Relaxed structures: Fm-3m Pt(110) on I-42d MgGeP2(110)

4 cells of Pt(110) on 1 of MgGeP2(110), with [1-11] along [1-11]; the film is strained by +3.2% and −4.9% in the plane and +0.9% along its normal. The learned potential PET-MAD placed the film on the substrate, for up to three pairs of terminations. DFT then relaxed up to 6 Å on each side of the interface, with the rest of the substrate held and the rest of the film rigid, and the same atoms of each slab alone.

The slab of I-42d MgGeP2(110) alone (9 Ge, 9 Mg and 18 P atoms), relaxed in r2SCAN+rVV10:
36
Lattice="6.6733 0 0 -1.7261 6.4462 0 0 0 30.24" pbc="T T F"
P 4.838 3.839 6.605
P 2.571 0.843 6.977
Mg -1.486 6.226 7.282
Ge 2.943 3.086 7.408
Mg 5.795 3.228 8.915
P 1.49 4.101 8.861
Ge 1.638 6.43 8.993
P 5.569 0.72 9.178
P 2.239 0.699 10.921
Mg 2.468 3.22 11.064
P 4.855 4.115 11.147
Ge -1.702 6.443 11.075
P 5.698 0.903 12.967
Mg 3.337 0 13.089
Ge -0.863 3.223 13.089
P 1.349 3.932 13.212
P 4.686 3.932 14.998
Mg 0 0 15.121
Ge 2.474 3.223 15.121
P 2.361 0.903 15.243
P 1.498 4.126 17.03
Ge 3.337 0 17.152
Mg -0.863 3.223 17.152
P 5.549 0.709 17.275
P 2.223 0.695 19.091
Mg 2.469 3.234 19.187
Ge -1.719 6.424 19.165
P 4.847 4.104 19.313
P 5.693 0.886 21.06
Ge -0.851 3.204 21.244
Mg 3.324 0.046 21.322
P 1.36 3.962 21.392
Ge 2.709 2.802 22.834
Mg -1.488 6.268 22.971
P 4.79 3.735 23.253
P 2.477 0.781 23.641

The strained slab of Fm-3m Pt(110) alone (36 Pt atoms), relaxed in r2SCAN+rVV10:
36
Lattice="6.6733 0 0 -1.7261 6.4462 0 0 0 24" pbc="T T F"
Pt 1.541 1.507 6.577
Pt -0.558 3.12 6.577
Pt 4.016 4.731 6.577
Pt 1.915 6.342 6.577
Pt 5.925 0.702 7.723
Pt 3.826 2.313 7.721
Pt 1.726 3.925 7.722
Pt -0.374 5.536 7.727
Pt 1.523 1.514 9.255
Pt -0.578 3.124 9.255
Pt 3.995 4.736 9.255
Pt 1.897 6.348 9.255
Pt 5.902 0.709 10.599
Pt 3.802 2.321 10.6
Pt 1.702 3.933 10.599
Pt -0.398 5.544 10.6
Pt 1.514 1.515 12.006
Pt -0.586 3.126 12.006
Pt 3.988 4.738 12.006
Pt 1.888 6.349 12.006
Pt 5.902 0.709 13.382
Pt 3.803 2.32 13.382
Pt 1.703 3.932 13.382
Pt -0.397 5.543 13.382
Pt 1.519 1.515 14.767
Pt -0.581 3.127 14.767
Pt 3.993 4.738 14.767
Pt 1.893 6.35 14.767
Pt 5.912 0.709 16.279
Pt 3.812 2.32 16.279
Pt 1.712 3.932 16.279
Pt -0.388 5.543 16.279
Pt 1.53 1.514 17.453
Pt -0.57 3.125 17.453
Pt 4.003 4.737 17.453
Pt 1.903 6.348 17.453
